Relaxed surfaces of Sr20Ta8O39 (P1)

Miller indices refer to the conventional cell with roughly a = 5.9 Å, b = 6.0 Å, c = 33.5 Å, alpha = 93.5°, beta = 90.0°, gamma = 119.6°. A slab's termination, or an adsorbate's site, needn't be the most stable one. Unless it was free, the lattice is the bulk crystal's, which may come from another functional.

A (001) slab (39 O, 20 Sr and 8 Ta atoms), relaxed in r2SCAN with the first 48 atoms held:
67
Lattice="5.8776 0 0 -2.9288 5.1477 0 0 0 48.0837" pbc="T T F"
O 4.273 0.165 12.844
O -0.573 3.282 12.843
O 1.49 0.772 13.081
Sr 2.763 3.101 13.11
Ta -0.156 4.805 14.061
Sr -0.141 1.348 15.082
O 3.092 1.32 15.218
O 1.205 3.694 15.159
O -1.701 4.135 15.237
Ta 2.808 3.046 16.299
O 1.438 1.958 17.387
O 4.416 2.413 17.399
O 2.537 4.766 17.405
Sr -0.155 4.759 17.553
Ta -0.152 1.316 18.538
Sr 2.773 3.041 19.489
O 4.163 0.845 19.65
O 1.069 0.245 19.689
O 0.173 2.895 19.692
Sr -0.065 4.719 21.201
Sr -0.195 1.265 21.786
O 2.267 3.855 21.808
O 3.375 1.429 22.746
O -0.704 3.297 23.347
Ta 3.219 3.314 23.343
O 0.464 0.068 23.87
Sr 2.769 0.194 24.85
O 2.318 2.775 24.899
Sr -0.046 1.877 25.438
O 1.25 0.509 26.934
O 3.997 1.237 26.994
O 0.29 3.68 26.969
Sr 2.784 3.514 27.329
Ta 2.79 0.085 28.124
Sr -0.173 1.795 28.927
O -1.344 4.094 29.199
O 2.333 1.637 29.307
O 1.407 4.78 29.348
Sr 2.906 3.414 30.821
O -0.628 2.435 31.368
Sr -0.131 5.091 31.386
O 0.522 0.041 32.394
Ta 0.319 1.944 32.913
O 2.284 1.942 32.912
O 0.529 3.846 33.432
Sr 2.808 3.942 34.439
O -0.633 1.457 34.457
Sr 2.899 0.474 35.005
O 2.459 3.568 7.678
Sr -0.256 0.779 7.915
O 3.332 1.016 8.605
Ta 3.22 2.859 9.203
O -0.733 2.773 9.386
O -2.506 4.764 9.943
Sr -0.121 4.839 10.513
O 2.233 2.346 10.783
Sr -0.041 1.451 11.365
O 2.351 2.284 36.5
O -1.532 4.269 36.49
O 1.613 4.938 36.613
Sr -0.165 2.102 36.83
Ta 2.786 3.815 37.79
Sr 2.783 0.37 38.31
O 0.352 0.29 38.802
O 3.974 2.543 38.753
O 1.163 3.403 38.835
Sr -0.151 2.078 40.251

A (2-10) slab (156 O, 80 Sr and 32 Ta atoms), relaxed in r2SCAN with the first 118 atoms held:
268
Lattice="10.2954 0 0 -2.296 33.2259 0 0 0 27.3447" pbc="T T F"
O 0.45 3.843 11.648
O 6.156 2.305 11.678
O 5.076 5.395 11.733
O -0.412 11.864 11.733
O 4.243 13.408 11.708
O 8.905 14.953 11.733
O 8.034 22.963 11.658
O 2.344 24.504 11.668
O 3.938 9.804 11.755
O 4.556 17.012 11.761
O 3.425 21.422 11.75
O 8.434 26.566 11.77
O 4.771 31.127 11.942
Sr 8.714 2.282 12.16
Sr 2.495 5.346 12.19
Sr 5.815 7.825 12.201
Ta 2.386 8.62 12.213
Sr 9.245 9.423 12.186
Sr 2.245 11.882 12.225
Sr 6.244 14.934 12.23
Sr -0.755 17.392 12.193
Ta 6.106 18.198 12.222
Sr 2.679 18.992 12.211
Sr 5.996 21.476 12.199
Sr -0.247 24.519 12.167
Sr 3.107 26.831 12.168
Ta -0.337 27.783 12.185
Sr 6.501 28.804 12.207
Ta 3.051 30.021 12.216
Sr -0.383 31.275 12.189
Ta 6.47 32.26 12.2
Sr 3.047 33.211 12.183
Sr 1.873 1.697 12.283
Sr 9.327 5.934 12.31
Sr 5.716 11.317 12.325
Sr 2.775 15.501 12.328
Sr -0.834 20.879 12.322
Sr 6.594 25.137 12.273
O 0.05 0.187 12.523
O 1.326 28.94 12.502
Ta 5.616 3.839 12.632
O 0.834 7.464 12.645
Ta 2.878 22.978 12.641
Ta -0.901 13.408 12.682
O 7.655 19.356 12.657
O 3.731 3.241 12.791
O 7.518 4.366 12.822
O 0.975 22.451 12.829
O 4.757 23.591 12.8
O 7.492 12.89 12.888
O 1.001 13.927 12.889
O 7.696 0.184 13.424
O 3.541 7.488 13.417
O 4.95 19.323 13.428
O -1.445 28.879 13.549
O 3.149 0.145 13.578
O 7.961 7.428 13.61
O 0.538 19.385 13.62
O 4.144 28.957 13.581
O 0.174 26.564 13.683
O 1.936 9.843 13.762
O 6.562 16.971 13.767
O 5.928 26.801 13.837
O 2.422 31.119 13.825
O 7.115 31.107 13.788
O 6.399 9.694 13.951
O 2.106 17.122 13.958
O 1.014 2.302 14.616
O 5.603 3.841 14.587
O -0.899 13.406 14.647
O 2.892 22.96 14.597
O 7.498 24.502 14.606
O -0.066 5.393 14.672
O 9.091 9.801 14.694
O 4.742 11.861 14.672
O 3.763 14.95 14.672
O -0.586 17.009 14.7
O 8.579 21.42 14.689
O 3.292 26.563 14.709
O -0.371 31.124 14.881
Sr 3.572 2.279 15.099
Sr 7.649 5.343 15.129
Sr 0.673 7.822 15.14
Sr 4.103 9.42 15.125
Sr 4.399 17.39 15.132
Sr 7.832 18.989 15.15
Sr 0.854 21.473 15.138
Sr 4.907 24.517 15.106
Sr 8.26 26.829 15.106
Ta 4.816 27.78 15.124
Sr 1.359 28.801 15.146
Sr 4.77 31.273 15.128
Ta 1.328 32.257 15.139
Sr -2.095 33.208 15.122
Sr 7.026 1.694 15.222
Sr 4.185 5.931 15.249
Ta 7.54 8.618 15.152
Sr 7.398 11.88 15.163
Sr 1.102 14.932 15.168
Ta 0.964 18.195 15.16
Sr 1.452 25.134 15.212
Ta 8.205 30.018 15.154
Sr 0.574 11.314 15.264
Sr 7.929 15.498 15.267
Sr 4.319 20.877 15.261
O 6.48 28.937 15.44
O 5.203 0.185 15.462
Ta 0.474 3.836 15.571
O 5.988 7.462 15.583
Ta 4.252 13.406 15.621
O 2.513 19.353 15.596
Ta 8.032 22.975 15.58
O 8.885 3.239 15.73
O -0.385 23.589 15.739
O 2.376 4.363 15.761
O 2.35 12.887 15.827
O 6.155 13.925 15.828
O 6.128 22.449 15.768
O 3.102 0.074 7.798
O 8.478 7.472 7.959
O 6.507 9.706 8.016
O 1.991 17.133 8.02
O 0.029 19.371 7.966
O 5.81 26.672 8.15
Sr 5.203 24.275 8.29
O 7.224 31.364 8.322
O 2.504 30.836 8.494
Sr 0.769 0.078 8.627
O 1.02 2.389 8.556
O 3.072 23.121 8.598
Sr 3.523 2.403 8.686
O 5.56 3.772 8.676
O -0.897 13.422 8.717
O 7.614 24.544 8.666
O 3.085 27.08 8.849
O 4.711 11.823 8.915
Sr 7.275 11.833 8.903
Sr 1.219 14.996 8.893
O 3.782 15.011 8.914
O 0.078 5.446 8.965
Sr 7.799 5.483 8.979
Sr 0.729 21.357 8.971
O 8.507 21.423 8.95
Ta 7.571 8.639 9.121
Ta 0.929 18.196 9.128
O -0.359 30.985 9.145
Sr 8.1 26.802 9.195
Ta 1.516 32.314 9.184
Sr 6.928 2 9.325
O 9.094 9.871 9.256
O -0.601 16.973 9.257
Sr 1.723 24.899 9.304
Sr 1.366 28.89 9.345
Sr 4.856 31.301 9.32
Sr 4.316 5.738 9.408
Sr 0.34 7.835 9.39
Sr 4.516 9.484 9.41
Sr 0.392 11.596 9.415
Sr 8.101 15.239 9.417
Sr 3.982 17.343 9.415
Sr 8.17 19.019 9.393
Sr 4.188 21.11 9.434
Ta 4.832 27.599 9.382
Ta -2.069 30.229 9.381
O 6.023 7.364 9.526
O 2.476 19.482 9.525
O 5.351 0.129 9.575
O 6.181 29.017 9.635
Ta 0.519 3.825 9.69
Ta 8.052 23.027 9.713
O 8.904 3.233 9.842
Ta 4.245 13.415 9.768
O 6.098 22.658 9.848
O -0.324 23.643 9.858
O 2.463 4.164 9.959
O 2.308 12.966 9.954
O 6.181 13.873 9.957
O 2.624 0.043 10.509
O 8.259 0.022 10.649
O 2.844 7.402 10.644
O 8.599 7.443 10.662
O -0.1 19.389 10.67
O 5.651 19.438 10.661
O 6.789 9.777 10.787
O 1.71 17.06 10.79
O 3.619 28.882 10.773
O -1.039 28.987 10.795
O 5.221 26.568 10.879
O 0.744 26.832 10.895
O 1.285 9.688 10.981
O 7.209 17.148 10.98
O 7.483 30.893 11.138
O 2.002 31.163 11.107
O 3.693 29.023 16.231
O -1.038 28.856 16.303
O 5.969 33.195 16.312
O 2.635 0.197 16.444
O 8.623 7.466 16.479
O -0.122 19.342 16.485
O 3.053 7.51 16.601
O 5.465 19.303 16.605
O 5.3 26.583 16.646
O 1.944 31.066 16.572
O 1.34 9.661 16.749
O 0.718 26.822 16.67
O 7.727 31.165 16.66
O 7.038 9.873 16.785
O 1.47 16.934 16.787
O 7.172 17.148 16.755
O 2.485 24.446 17.34
O 6.09 2.38 17.375
O 5.186 5.3 17.441
O -0.577 11.906 17.375
O 9.087 14.9 17.372
O 3.374 21.512 17.473
O 0.461 3.78 17.602
O 8.011 23.068 17.605
O 4.253 13.405 17.671
O 8.408 26.41 17.731
O 4.721 31.134 17.668
Sr 5.461 7.828 17.944
O 3.954 9.916 17.933
O 4.558 16.894 17.936
Sr 9.527 9.462 17.988
Sr -1.01 17.341 17.997
Sr 3.051 18.977 17.962
Ta 3.122 29.887 17.966
Sr -0.315 30.997 18.008
Ta 6.509 32.505 18.024
Sr 3.232 33.178 17.987
Sr 2.544 5.462 18.139
Sr -0.191 24.448 18.107
Ta -0.416 27.636 18.112
O 1.404 28.967 18.112
O 0.067 0.339 18.249
Sr 8.668 2.402 18.166
O 0.801 7.266 18.235
Sr 2.181 11.768 18.16
Sr 6.326 15.035 18.163
O 7.712 19.543 18.243
Sr 5.977 21.33 18.154
Sr 6.449 25.079 18.214
Sr 6.529 29.18 18.189
Sr 2.031 1.697 18.339
Sr 9.179 6.003 18.333
Ta 2.341 8.606 18.257
Sr 5.861 11.371 18.286
Sr 2.645 15.438 18.293
Ta 6.175 18.197 18.262
Sr 2.719 26.77 18.272
Ta 5.6 3.819 18.432
Ta -0.893 13.403 18.401
Sr -0.641 20.781 18.371
Ta 2.923 23.009 18.424
O 4.094 28.698 19.003
O -1.386 29.013 18.951
O 7.689 0.296 19.085
O 3.908 3.311 19.09
O 7.71 13.066 19.143
O 0.799 13.742 19.144
O 1.222 22.648 19.137
O 4.578 23.569 19.134
O 7.29 4.209 19.169
O 3.45 7.428 19.251
O 5.068 19.375 19.26
O 0.451 26.518 19.319
O 1.398 9.815 19.355
O 7.114 16.987 19.359

A (2-10) slab (156 O, 80 Sr and 32 Ta atoms), relaxed in r2SCAN with the first 118 atoms held:
268
Lattice="10.2954 0 0 -2.296 33.2259 0 0 0 27.1607" pbc="T T F"
O 6.167 2.3 11.494
O 0.461 3.838 11.464
O 5.087 5.39 11.549
O -0.4 11.859 11.549
O 4.254 13.403 11.524
O 8.916 14.948 11.549
O 8.045 22.958 11.474
O 2.356 24.499 11.484
O 3.949 9.798 11.571
O 4.567 17.006 11.577
O 3.437 21.417 11.566
O 8.445 26.56 11.586
O 4.783 31.121 11.758
Sr 8.725 2.277 11.976
Sr 2.507 5.341 12.006
Sr 5.827 7.82 12.017
Ta 2.398 8.615 12.029
Sr 9.256 9.417 12.002
Sr 2.256 11.877 12.041
Sr 6.255 14.929 12.046
Sr -0.743 17.387 12.009
Ta 6.117 18.193 12.038
Sr 2.69 18.986 12.027
Sr 6.008 21.471 12.015
Sr -0.235 24.514 11.983
Sr 3.118 26.826 11.984
Ta -0.326 27.777 12.001
Sr 6.513 28.799 12.023
Ta 3.063 30.015 12.032
Sr -0.372 31.27 12.005
Ta 6.481 32.255 12.016
Sr 3.058 33.205 11.999
Sr 1.884 1.692 12.099
Sr 9.338 5.929 12.126
Sr 5.727 11.312 12.141
Sr 2.787 15.496 12.144
Sr -0.823 20.874 12.138
Sr 6.605 25.132 12.089
O 0.061 0.182 12.339
O 1.338 28.934 12.318
Ta 5.627 3.834 12.448
O 0.846 7.459 12.461
Ta -0.89 13.403 12.498
O 7.666 19.351 12.473
Ta 2.89 22.973 12.457
O 3.743 3.236 12.607
O 7.529 4.36 12.638
O 0.986 22.446 12.645
O 4.769 23.586 12.616
O 7.503 12.884 12.704
O 1.013 13.922 12.705
O 7.708 0.178 13.24
O 3.552 7.483 13.233
O 4.961 19.318 13.244
O 3.16 0.139 13.394
O 7.973 7.423 13.426
O 0.549 19.38 13.436
O -1.434 28.874 13.365
O 4.155 28.952 13.397
O 0.185 26.559 13.499
O 1.948 9.838 13.578
O 6.574 16.966 13.583
O 2.433 31.114 13.641
O 7.126 31.102 13.604
O 5.94 26.796 13.653
O 6.41 9.688 13.767
O 2.117 17.117 13.774
O 1.025 2.297 14.432
O 5.615 3.835 14.403
O 2.903 22.955 14.413
O 7.509 24.496 14.422
O -0.055 5.387 14.488
O 9.103 9.796 14.51
O 4.753 11.856 14.488
O -0.888 13.4 14.463
O 3.774 14.945 14.488
O -0.575 17.004 14.516
O 8.59 21.414 14.505
O 3.303 26.558 14.525
O -0.359 31.119 14.697
Sr 3.583 2.274 14.915
Sr 7.66 5.338 14.945
Sr 4.114 9.415 14.941
Sr 4.41 17.384 14.948
Sr 4.918 24.511 14.922
Sr 8.271 26.824 14.922
Ta 4.828 27.775 14.94
Sr 4.782 31.267 14.944
Sr -2.084 33.203 14.938
Sr 7.038 1.689 15.038
Sr 0.685 7.817 14.956
Ta 7.551 8.612 14.968
Sr 7.41 11.874 14.979
Sr 1.113 14.927 14.984
Ta 0.975 18.19 14.976
Sr 7.843 18.984 14.966
Sr 0.866 21.468 14.954
Sr 1.463 25.129 15.028
Sr 1.371 28.796 14.962
Ta 8.216 30.013 14.97
Ta 1.339 32.252 14.955
Sr 4.196 5.926 15.065
Sr 0.585 11.309 15.08
Sr 7.94 15.493 15.083
Sr 4.331 20.872 15.077
O 5.214 0.179 15.278
O 6.491 28.932 15.256
Ta 0.485 3.831 15.387
O 5.999 7.456 15.399
Ta 4.264 13.4 15.437
O 2.524 19.348 15.412
Ta 8.043 22.97 15.396
O 8.896 3.234 15.546
O 2.387 4.358 15.577
O 2.361 12.882 15.643
O 6.166 13.92 15.644
O 6.14 22.444 15.584
O -0.373 23.583 15.555
O 6.565 9.705 7.935
O 5.771 26.607 7.901
O 2.009 9.467 8.035
O 1.986 17.003 8.006
O 4.873 0.651 8.11
O 7.289 31.345 8.145
Sr 1.417 14.608 8.218
Sr 5.196 24.245 8.307
O 2.696 30.97 8.348
O -0.76 13.427 8.364
O 0.948 2.361 8.461
Sr 3.427 2.535 8.489
Sr 7.436 11.965 8.512
O 5.577 3.893 8.617
O 3.003 23.04 8.571
O 7.616 24.534 8.621
O 3.055 27.145 8.583
O -0.152 5.419 8.662
O 3.85 14.97 8.659
O -0.721 17.362 8.695
O 8.75 21.412 8.718
O 4.97 11.86 8.785
Sr 4.112 9.593 8.903
O 9.127 9.661 8.894
Sr 7.643 5.336 9.01
Sr 0.682 11.226 8.955
Sr 8.086 26.871 9.007
Ta 1.797 32.487 9.036
Sr 0.431 0.125 9.067
Sr 6.786 1.904 9.091
Sr 0.712 7.885 9.103
Sr 4.254 17.268 9.056
Sr 0.925 21.533 9.051
Sr 1.726 25.018 9.136
O -0.311 31.076 9.085
Sr 4.254 5.843 9.184
O 6.099 7.339 9.249
Sr 8.271 15.302 9.204
Ta 0.996 18.001 9.233
O 2.41 19.407 9.231
Sr 4.263 21.006 9.162
Ta 4.815 27.524 9.163
Sr 1.43 29.035 9.18
Ta -1.948 30.221 9.178
Sr 5.026 31.126 9.161
Ta 7.47 8.787 9.27
Sr 7.928 19.117 9.263
Ta 0.427 3.868 9.483
Ta 8.129 22.977 9.528
O 6.259 28.852 9.467
O 2.445 12.856 9.624
Ta 4.358 13.412 9.586
O 6.215 22.428 9.595
O 8.827 3.209 9.691
O 2.334 4.375 9.66
O 6.277 14.006 9.739
O -0.258 23.621 9.704
O 2.807 0.382 10.099
O 8.578 7.349 10.248
O -0.061 19.456 10.275
O 8.356 0.042 10.403
O 2.862 7.389 10.521
O 5.633 19.407 10.484
O 5.102 26.321 10.56
O 3.695 28.858 10.582
O -1.046 28.98 10.615
O 0.757 26.823 10.695
O 6.995 9.753 10.797
O 1.434 17.038 10.773
O 7.259 17.176 10.777
O 1.227 9.69 10.925
O 7.486 30.913 10.913
O 1.951 31.158 10.929
O 2.607 0.195 16.133
O -1.024 28.82 16.118
O 3.652 28.975 16.063
O 5.961 33.156 16.112
O 8.7 7.499 16.196
O 2.846 7.61 16.249
O -0.117 19.339 16.219
O 5.551 19.354 16.417
O 5.295 26.574 16.448
O 1.983 31.055 16.425
O 6.964 9.863 16.539
O 1.41 16.865 16.458
O 0.843 26.89 16.49
O 7.719 31.16 16.464
O 7.072 17.11 16.554
O 9.386 11.9 17.04
O 1.29 9.917 17.062
O 6.07 2.432 17.178
O 9.05 14.897 17.225
O 2.387 24.407 17.197
O 5.126 5.316 17.259
O 3.522 21.59 17.285
O 0.437 3.922 17.383
O 4.362 13.182 17.444
O 7.946 23.2 17.387
O -1.821 26.381 17.491
O 4.585 31.185 17.585
Ta 3.191 29.83 17.678
Sr 9.193 9.426 17.774
O 4.469 17.015 17.838
Sr -1 17.312 17.791
Sr 3.117 19.176 17.847
Sr 5.476 0.004 17.875
Sr 5.759 7.791 17.931
Ta 2.447 8.455 17.868
Sr 2.294 11.987 17.935
Sr 6.158 21.362 17.937
Ta -0.387 27.621 17.904
Ta 6.539 32.591 17.866
Sr 8.763 2.495 17.988
Sr 2.485 5.221 18.022
O 3.864 9.901 17.98
Sr 6.162 15.088 17.973
Sr -0.208 24.344 17.957
O 1.458 29.009 18.038
Sr -0.21 31.077 17.96
O 0.099 0.377 18.067
Sr 5.889 11.35 18.148
Ta 6.211 18.238 18.095
O 7.821 19.47 18.101
Sr 6.466 25.17 18.051
Sr 6.653 29.266 18.074
Ta 9.243 13.339 18.184
Sr 2.713 26.715 18.156
Ta 5.61 3.85 18.257
O 0.816 7.512 18.314
Ta 2.963 23.021 18.276
Sr 2.289 1.298 18.459
Sr 8.998 6.262 18.533
Sr -0.208 20.253 18.55
Sr 2.215 16.246 18.556
O 4.174 28.642 18.714
O -1.336 28.966 18.803
O 7.723 0.395 18.912
O 3.495 7.313 18.926
O 1.183 32.726 18.944
O 3.953 3.368 18.997
O 7.282 4.286 18.999
O 7.765 8.059 19.046
O 7.574 13.04 18.987
O 0.614 13.493 19.022
O 1.047 18.297 18.97
O 1.316 22.478 19.007
O 4.547 23.714 19.007
O 5.171 19.476 19.098
O 0.457 26.456 19.106
O 7.07 16.961 19.18

A (01-3) slab (117 O, 60 Sr and 24 Ta atoms), relaxed in r2SCAN with the first 80 atoms held:
201
Lattice="5.8776 0 0 -2.9349 35.7325 0 0 0 30.347" pbc="T T F"
O -1.833 25.572 11.906
O 0.577 18.625 11.963
O 0.512 28.907 11.968
Sr 2.949 10.942 12.487
Sr 2.954 21.212 12.522
Sr 2.912 31.571 12.488
Ta 2.842 1.013 12.736
Sr -0.038 6.145 13.041
Sr 0.018 16.51 13.035
Sr 0.002 26.783 13.074
O 3.458 8.815 13.589
O 1.118 12.155 13.649
O 3.519 19.096 13.594
O 3.423 29.451 13.647
O 1.117 32.729 13.671
O 1.239 1.834 13.759
Sr -0.11 9.768 13.832
Sr 2.824 14.156 13.844
O -1.296 22.47 13.751
Sr -0.147 30.404 13.848
Sr -0.083 20.07 13.874
Sr 2.832 24.423 13.9
Sr 2.822 34.948 13.868
O -0.364 35.084 13.929
Sr 2.797 3.958 13.961
O 4.211 1.6 14.14
O 2.298 6.402 14.11
O -0.546 14.45 14.136
O 2.366 26.954 14.107
O 5.339 4.139 14.227
O 2.364 16.658 14.151
O 0.338 24.696 14.186
O -1.667 32.545 14.243
O 4.252 11.827 14.309
O 1.455 22.079 14.334
Ta -0.084 12.776 15.14
Ta -0.104 33.405 15.091
Ta -0.122 2.447 15.196
Ta 3.274 7.625 15.166
O 5.229 7.636 15.181
O -0.597 17.916 15.171
Ta 3.316 17.914 15.172
Ta -0.091 23.051 15.205
O -0.656 28.205 15.163
Ta 3.267 28.202 15.18
O 1.463 13.749 16.012
O -1.631 24.001 16.038
O 1.378 3.392 16.116
O 0.221 31.752 16.135
O 1.486 34.24 16.111
O 2.385 8.87 16.249
O 0.353 11.129 16.153
O 2.369 19.17 16.198
O -0.547 21.379 16.214
O 2.315 29.43 16.248
O 0.197 0.758 16.316
Sr 2.821 31.887 16.345
Sr 2.842 0.875 16.392
Sr 2.846 11.405 16.448
Sr -0.137 5.448 16.481
Sr -0.073 15.76 16.469
Sr 2.823 21.675 16.501
Sr -0.112 26.055 16.511
O -1.414 34.061 16.53
O 4.472 2.948 16.593
O 4.594 13.354 16.599
O 3.436 6.364 16.687
O 3.526 16.731 16.75
O 1.116 23.678 16.693
O 3.46 27.013 16.754
Sr 0.02 9.048 17.273
Sr 0.025 19.318 17.309
Sr -0.017 29.677 17.275
Ta 2.856 34.851 17.523
Sr 2.911 4.251 17.827
Sr 2.967 14.616 17.822
Sr 2.95 24.889 17.86
O 0.529 6.921 18.376
O 4.067 10.261 18.435
O 0.59 17.202 18.38
Sr 0.039 33.499 7.668
Sr 0.251 12.902 7.819
Sr -0.027 23.208 7.845
O -0.129 10.858 8.793
O 0.467 21.277 8.922
O 1.667 24.31 8.867
O 2.025 13.514 8.997
O 0.364 31.67 9.083
O -1.555 34.496 9.097
O 4.708 14.055 9.219
Sr 2.914 32.079 9.157
Sr 2.976 1.635 9.327
Sr -0.263 5.739 9.261
O 2.523 16.33 9.337
Sr 2.858 21.943 9.308
O -0.441 28.857 9.319
O 1.53 34.225 9.326
O 4.101 3.786 9.401
Sr 3.478 11.596 9.398
Sr -0.199 26.477 9.365
Sr 0.062 16.265 9.522
O -0.645 18.571 9.465
O -1.446 24.048 9.489
O 3.266 26.666 9.519
O 5.392 1.132 9.608
O 1.407 3.457 9.56
O 2.138 6.194 9.598
O 5.112 8.128 9.558
O 2.123 9.85 10.23
Ta 2.987 14.733 10.246
Ta 2.92 35.183 10.215
Ta 0.223 9.533 10.283
Ta 2.827 25.017 10.338
Ta 2.672 4.621 10.431
Ta 0.31 19.868 10.359
O 2.249 20.001 10.447
Ta 0.314 30.137 10.375
O 2.243 30.261 10.456
O 1.258 25.855 11.227
Sr -0.154 2.877 11.334
Sr 3.027 7.766 11.304
Sr -0.104 33.671 11.348
O 1.543 0.357 11.438
O 4.21 5.517 11.415
O -0.781 10.705 11.405
O 4.332 15.722 11.355
Sr 2.986 17.865 11.391
O -0.703 21.046 11.429
O 2.422 23.272 11.367
O 3.27 13.081 11.45
O 1.468 15.158 11.478
Sr 2.833 28.041 11.542
O -0.741 31.26 11.531
O -2.699 33.682 11.505
Sr -0.13 13.262 11.694
Sr -0.134 23.535 11.71
O 3.205 2.597 11.787
O 4.297 0.004 11.879
O 0.621 8.429 11.914
O 1.481 4.664 11.977
Sr -0.016 33.122 18.387
O -1.703 31.131 18.508
O 1.295 35.712 18.502
Sr -0.138 2.162 18.645
Sr 2.831 7.916 18.63
Sr -0.102 12.33 18.589
O 2.414 2.101 18.682
O 2.512 33.268 18.716
O 5.481 4.494 18.763
O 1.459 20.696 18.818
Sr -0.152 22.591 18.752
O -0.682 25.259 18.837
Sr 2.815 28.219 18.808
O -0.692 14.787 18.925
Sr 3.008 17.931 18.905
O 0.367 27.884 18.881
O 1.376 30.752 18.929
O -1.65 35.411 18.876
O 2.468 12.553 19.015
O -1.545 20.149 18.983
O 1.314 10.01 19.07
O 3.19 22.838 19.051
O 2.268 15.821 19.885
O 2.211 26.131 19.901
Ta 2.859 31.423 19.859
Ta 2.76 0.804 19.965
Ta 0.363 5.795 19.962
Ta 2.859 10.832 20.019
Ta 0.33 15.967 19.986
O 2.243 5.677 20.14
Ta 2.935 21.012 20.111
Ta 0.305 26.15 20.179
O 3.34 29.845 20.696
O 4.325 1.461 20.814
O -0.432 7.298 20.806
Sr 0.052 19.563 20.843
Sr -0.074 29.472 20.836
Sr 2.732 34.992 20.844
O 3.216 9.097 20.866
O 4.446 11.774 20.885
O -0.627 17.262 20.88
O 2.509 19.363 20.911
O 0.242 34.637 20.928
Sr -0.115 9.609 20.959
Sr 2.893 13.922 21.067
Sr 3.017 24.087 21.097
O 1.361 1.197 21.158
O -1.338 21.736 21.212
O 0.417 24.596 21.306
O -2.103 32.683 21.276
O 1.646 11.499 21.446
O 0.496 14.562 21.423
O 1.799 22.023 21.401
O -0.506 27.27 21.398
O 1.095 31.754 21.416
O 5.44 4.797 21.473
Ta -0.263 32.983 21.573
Sr 3.622 6.463 21.952
Sr -0.154 2.753 22.365
Sr 0.013 12.674 22.572
Sr 0.099 22.735 22.678
